Relaxed structures from a DFT study of these cases:
- bulk polar (Pca21) Hf0.5Zr0.5O2; ordered alloy, stress-free
- bulk bcc Mo; stress-free
- a shorted capacitor of polar (Pca21) Hf0.5Zr0.5O2 (001) between Mo(110) electrodes; 8 cation planes thick, ordered alloy, bcc Mo strained to fit the film, abrupt single-domain model

They can include metastable forms, forms that only their symmetry keeps from distorting, and reference structures, such as a clean host or a free molecule. Many lattices were held, and may come from another functional. Learned potentials proposed many of the starting structures, and made any amorphous part.

A periodic stack of film and electrode (21 Hf, 55 Mo, 99 O, 6 Ta and 21 Zr atoms), relaxed in r2SCAN+rVV10 with its third lattice vector free:
202
Lattice="5.2453 0 0 0.0046 15.1053 0 -2.1555 4.3449 31.6361" pbc="T T T"
Hf 5.131 4.996 0.04
O 0.809 1.575 0.582
O 3.418 5.983 0.633
O 3.412 11.027 0.655
O 0.784 11.618 0.742
O 3.489 0.969 0.783
O 0.845 6.584 0.817
O 1.445 3.948 1.074
O 4.034 8.581 1.14
O 4.078 3.599 1.193
O 1.393 9.064 1.157
O 4.033 13.614 1.174
O 1.392 14.104 1.176
Hf 0.189 2.558 2.412
Zr 2.776 4.995 2.437
Zr 2.798 10.038 2.436
Hf 0.184 7.679 2.473
Hf 0.189 12.68 2.456
Zr 2.818 15 2.491
O 1.94 1.615 3.142
O 4.575 0.931 3.231
O 4.543 5.984 3.171
O 1.922 6.664 3.218
O 4.566 11.012 3.201
O 1.944 11.713 3.195
O 1.189 3.964 3.649
O 3.835 3.615 3.692
O 3.858 8.653 3.703
O 1.225 9.035 3.717
O 3.883 13.658 3.739
O 1.233 14.051 3.735
Zr 2.479 2.601 4.966
Hf -0.157 4.954 4.954
Zr 2.474 7.654 5.001
Hf -0.155 9.997 4.991
Zr 2.472 12.677 5.018
Hf -0.144 15.014 5.013
O 3.335 0.895 5.696
O 0.714 1.604 5.707
O 3.345 5.939 5.679
O 0.705 6.644 5.708
O 3.338 10.971 5.701
O 0.708 11.683 5.73
O 4.057 3.584 6.228
O 1.412 3.978 6.209
O 4.051 8.625 6.253
O 1.405 9.021 6.256
O 4.05 13.652 6.282
O 1.406 14.05 6.277
Hf 0.185 2.615 7.498
Zr 2.805 4.965 7.497
Hf 0.186 7.658 7.511
Zr 2.807 10.004 7.534
Hf 0.194 12.69 7.543
Zr 2.817 15.027 7.542
O 1.946 1.639 8.2
O 4.571 5.962 8.222
O 1.945 6.679 8.201
O 4.582 10.991 8.239
O 1.953 11.721 8.228
O 4.577 16.03 8.251
O 3.872 3.592 8.758
O 1.229 3.985 8.753
O 3.879 8.628 8.786
O 1.231 9.026 8.787
O 3.885 13.658 8.821
O 1.243 14.062 8.818
Zr 2.485 2.592 10.028
Hf -0.148 4.956 10.016
Zr 2.47 7.651 10.042
Hf -0.15 9.997 10.054
Zr 2.466 12.683 10.089
Hf -0.155 15.006 10.073
O 0.702 1.613 10.732
O 3.327 5.924 10.707
O 3.315 10.945 10.708
O 0.703 6.65 10.754
O 0.692 11.705 10.768
O 3.342 15.992 10.77
O 4.053 3.585 11.284
O 1.41 3.97 11.275
O 4.038 8.616 11.324
O 1.399 9.02 11.31
O 4.046 13.642 11.374
O 1.395 14.066 11.369
Hf 0.185 2.6 12.526
Zr 2.801 4.961 12.533
Hf 0.186 7.671 12.562
Zr 2.81 10.02 12.578
Hf 0.214 12.692 12.635
Zr 2.838 15.002 12.632
O -0.666 5.941 13.221
O 1.952 6.69 13.241
O -0.623 10.936 13.196
O 2.016 11.784 13.209
O 1.965 16.754 13.209
O -0.635 16.011 13.318
O 3.878 3.584 13.8
O 1.23 3.971 13.792
O 1.246 9.048 13.824
O 3.894 8.614 13.877
O 3.926 13.63 13.935
O 1.281 14.101 13.931
Zr 2.489 2.558 15.042
Hf -0.153 4.942 15.009
Zr 2.441 7.669 15.057
Hf -0.16 10.039 15.086
Zr 2.449 12.681 15.173
Hf -0.153 15.017 15.151
O 0.595 11.847 15.54
O 3.25 10.881 15.61
O 3.253 5.854 15.677
O 0.572 6.752 15.666
O 3.254 15.881 15.679
O 0.674 16.768 15.804
O 3.998 3.535 16.324
O 1.377 4.011 16.301
O 1.363 9.06 16.322
O 3.992 8.667 16.485
O 4.042 13.634 16.548
O 1.393 14.08 16.582
Ta 2.929 4.975 17.502
Ta 0.323 2.659 17.576
Ta 0.203 7.66 17.566
Ta 2.841 10.024 17.586
Ta 0.247 12.711 17.682
Ta 2.972 14.941 17.74
O -0.594 10.931 17.84
O 2 11.757 17.809
O 1.336 6.123 17.957
O -1.081 16.459 18.03
O 3.803 6.654 18.066
O 1.493 16.234 18.283
O -0.545 4.312 18.417
O 1.982 3.569 18.571
O 1.441 8.873 18.621
Mo 2.131 12.184 19.945
Mo 0.891 5.387 19.969
Mo -0.302 10.839 20.041
Mo -0.78 13.542 20.075
Mo 1.606 14.859 20.064
Mo 3.743 3.813 20.218
Mo 3.31 6.611 20.183
Mo 2.783 9.32 20.245
Mo -1.105 16.225 20.19
Mo 1.397 17.47 20.194
Mo 0.428 7.983 20.328
Mo -0.119 3.202 22.245
Mo 2.247 4.563 22.248
Mo 3.649 11.449 22.206
Mo 0.8 12.801 22.25
Mo -0.592 5.93 22.286
Mo 1.803 7.296 22.342
Mo -1.073 8.698 22.341
Mo 1.261 10.127 22.27
Mo 3.136 14.152 22.269
Mo 0.298 15.514 22.303
Mo 2.713 16.88 22.302
Mo -0.649 13.464 24.448
Mo -1.103 16.219 24.444
Mo -1.569 3.884 24.452
Mo 0.809 5.233 24.469
Mo 3.203 6.605 24.493
Mo 0.352 8.005 24.481
Mo 2.729 9.401 24.473
Mo -0.164 10.763 24.483
Mo 2.215 12.121 24.465
Mo 1.759 14.847 24.461
Mo 1.291 17.606 24.451
Mo -1.123 8.655 26.647
Mo 0.31 15.522 26.607
Mo 2.732 16.919 26.609
Mo -0.139 18.274 26.616
Mo 2.224 4.562 26.659
Mo -0.629 5.954 26.662
Mo 1.753 7.271 26.688
Mo 1.261 10.038 26.666
Mo -1.572 11.469 26.693
Mo 0.798 12.818 26.675
Mo 3.169 14.161 26.684
Mo 2.76 9.367 28.746
Mo -0.047 10.697 28.694
Mo 1.26 17.493 28.654
Mo -1.476 19.025 28.67
Mo 0.277 7.879 28.845
Mo 1.721 14.95 28.754
Mo 0.839 5.149 28.9
Mo 3.032 6.465 28.925
Mo 2.21 12.002 28.915
Mo -0.628 13.679 28.882
Mo -1.187 16.204 28.872
O -0.817 9.33 30.108
O 1.985 8.053 30.247
O 1.232 13.52 30.248
O -1.44 17.791 30.383
O 1.161 18.659 30.409
O -1.518 12.675 30.455
Hf 2.911 19.327 31.54
Zr 0.436 6.87 31.605
Zr 0.293 11.994 31.555
Hf 2.925 14.341 31.577
Zr 0.275 17.046 31.555

A periodic stack of film and electrode (21 Hf, 55 Mo, 99 O, 6 Ta and 21 Zr atoms), relaxed in r2SCAN+rVV10 with its third lattice vector free:
202
Lattice="5.2453 0 0 0.0046 15.1053 0 1.8696 4.4174 31.8877" pbc="T T T"
O 3.17 10.991 0.49
O 0.509 11.456 0.521
O 3.063 1.252 0.701
O 0.414 1.423 0.768
O 0.856 6.307 0.962
O 3.524 6.312 0.986
O 1.559 13.915 1.041
O 1.568 3.761 1.074
O 4.275 13.911 1.129
O 4.235 3.852 1.168
O 1.95 8.473 1.227
O 4.615 9.072 1.253
Hf 0.242 7.683 2.449
Zr 2.903 9.906 2.358
Hf 0.222 12.629 2.381
Zr 2.79 15.021 2.398
Hf 5.354 2.633 2.504
Zr 2.805 5.037 2.491
O 1.931 11.645 3.06
O 4.454 0.98 3.224
O 1.824 1.559 3.185
O 4.532 11.069 3.23
O 4.528 6.013 3.313
O 1.878 6.588 3.361
O 3.869 13.66 3.623
O 1.216 14.021 3.619
O 3.825 3.598 3.678
O 1.192 3.971 3.671
O 3.906 8.607 3.697
O 1.272 9.045 3.68
Zr 2.511 12.615 4.893
Hf 5.104 15.001 4.931
Zr 2.469 2.559 4.957
Hf 5.117 4.985 4.994
Zr 2.509 7.636 5.014
Hf 5.121 9.977 4.955
O 3.352 0.878 5.677
O 0.712 1.566 5.7
O 3.371 10.967 5.699
O 0.759 11.642 5.691
O 3.379 5.951 5.757
O 0.754 6.613 5.799
O 4.075 3.573 6.218
O 1.443 3.935 6.217
O 1.434 9.002 6.245
O 4.088 13.631 6.188
O 1.451 14.003 6.179
O 4.094 8.628 6.252
Hf 5.436 2.596 7.485
Zr 2.813 4.943 7.507
Hf 5.449 7.637 7.531
Zr 2.827 9.987 7.511
Hf 5.458 12.673 7.467
Zr 2.817 15.008 7.477
O 1.956 1.615 8.178
O 1.957 6.656 8.242
O 1.947 11.676 8.236
O 4.586 16.003 8.202
O 4.575 5.955 8.255
O 4.585 11.003 8.252
O 3.886 13.639 8.744
O 3.881 3.573 8.758
O 1.23 3.964 8.757
O 3.883 8.629 8.791
O 1.25 9.01 8.788
O 1.242 14.03 8.75
Zr 2.473 2.589 10.016
Hf 5.1 4.936 10.025
Zr 2.489 7.616 10.047
Hf 5.12 9.976 10.029
Zr 2.502 12.671 10.034
Hf 5.105 15.009 10.007
O 0.696 1.611 10.699
O 3.339 5.908 10.727
O 0.7 6.65 10.741
O 3.33 15.96 10.678
O 3.393 10.982 10.802
O 0.749 11.636 10.813
O 4.045 3.562 11.288
O 1.405 3.974 11.286
O 4.08 8.627 11.325
O 1.43 9.003 11.328
O 4.076 13.631 11.292
O 1.423 14.029 11.298
Hf 5.447 2.613 12.534
Zr 2.835 15.054 12.544
Zr 2.821 4.931 12.561
Hf 5.451 7.618 12.56
Zr 2.832 9.962 12.568
Hf 5.466 12.679 12.562
O 2.003 16.794 13.138
O 4.605 5.91 13.214
O 1.988 6.701 13.183
O 4.655 15.957 13.16
O 1.968 11.68 13.274
O 4.517 11.072 13.544
O 3.901 3.539 13.819
O 1.247 3.997 13.826
O 3.944 13.651 13.814
O 1.301 14.021 13.841
O 3.908 8.615 13.859
O 1.267 9.021 13.88
Zr 2.588 12.674 15.045
Hf 5.086 15.048 15.043
Zr 2.425 2.631 15.073
Hf 5.049 4.924 15.078
Zr 2.439 7.535 15.092
Hf 5.119 9.872 15.135
O 3.241 15.919 15.498
O 3.223 5.789 15.601
O 5.9 16.766 15.583
O 5.856 6.68 15.684
O 1.118 11.423 15.817
O 1.386 13.903 16.302
O 3.956 3.501 16.379
O 1.249 4.028 16.393
O 3.932 8.596 16.367
O 3.901 11.211 16.402
O 4.029 13.716 16.411
O 1.357 8.906 16.503
Hf 5.426 12.501 17.331
Zr 2.719 15.139 17.487
Hf 5.398 2.601 17.568
Hf 5.335 7.624 17.641
Zr 2.793 4.751 17.655
Zr 2.779 9.886 17.664
O 4.627 15.88 17.84
O 2.073 17.021 17.841
O 4.126 6.133 18.059
O 1.479 6.262 18.408
O 1.723 11.507 18.421
O 6.308 14.175 18.791
Mo 4.85 15.725 19.913
Mo 5.989 10.245 20.05
Mo 2.16 17.316 19.971
Mo 1.514 4.837 20.133
Mo 1.386 7.593 20.129
Mo 3.733 8.921 20.135
Mo 3.102 11.728 20.121
Mo 4.425 3.441 20.16
Mo 4.075 6.191 20.174
Mo 5.361 12.996 20.28
Mo 2.557 14.451 20.252
Mo 5.96 17.821 22.227
Mo 3.068 4.115 22.288
Mo 5.481 5.493 22.266
Mo 2.629 6.875 22.272
Mo 5.04 8.239 22.298
Mo 2.166 9.638 22.271
Mo 4.554 10.954 22.291
Mo 1.694 12.339 22.305
Mo 4.07 13.737 22.295
Mo 6.427 15.146 22.288
Mo 3.573 16.488 22.255
Mo 1.672 4.785 24.445
Mo 6.434 7.558 24.437
Mo 2.167 17.167 24.449
Mo 4.551 3.415 24.456
Mo 4.054 6.173 24.474
Mo 3.566 8.93 24.455
Mo 5.955 10.3 24.462
Mo 3.094 11.683 24.475
Mo 5.466 13.032 24.461
Mo 2.621 14.433 24.491
Mo 5.011 15.796 24.455
Mo 5.476 5.475 26.635
Mo 2.638 6.868 26.61
Mo 4.991 8.243 26.649
Mo 4.482 10.995 26.643
Mo 6.479 15.077 26.616
Mo 3.106 4.093 26.669
Mo 2.13 9.602 26.672
Mo 1.675 12.393 26.664
Mo 4.073 13.737 26.655
Mo 3.59 16.463 26.664
Mo 5.993 17.842 26.685
Mo 4.038 6.196 28.619
Mo 5.864 10.377 28.609
Mo 2.235 17.081 28.724
Mo 6.882 4.931 28.777
Mo 6.421 7.477 28.802
Mo 3.01 11.756 28.84
Mo 5.47 13.039 28.77
Mo 5.137 15.744 28.824
Mo 3.327 8.963 28.905
Mo 4.704 18.392 28.894
Mo 2.757 14.451 28.965
O 4.774 7.56 30.153
O 3.102 5.392 30.397
O 5.926 19.183 30.44
O 3.056 10.376 30.504
O 3.044 17.961 30.494
O 2.205 8.02 30.628
O 5.573 10.232 30.621
O 2.786 13.032 30.672
O 5.46 12.93 30.873
Ta 3.873 16.264 31.099
Ta 6.59 14.502 31.356
Ta 4.183 11.698 31.565
Ta 3.823 6.798 31.676
Ta 6.855 9.542 31.842
Ta 2.054 19.213 31.802
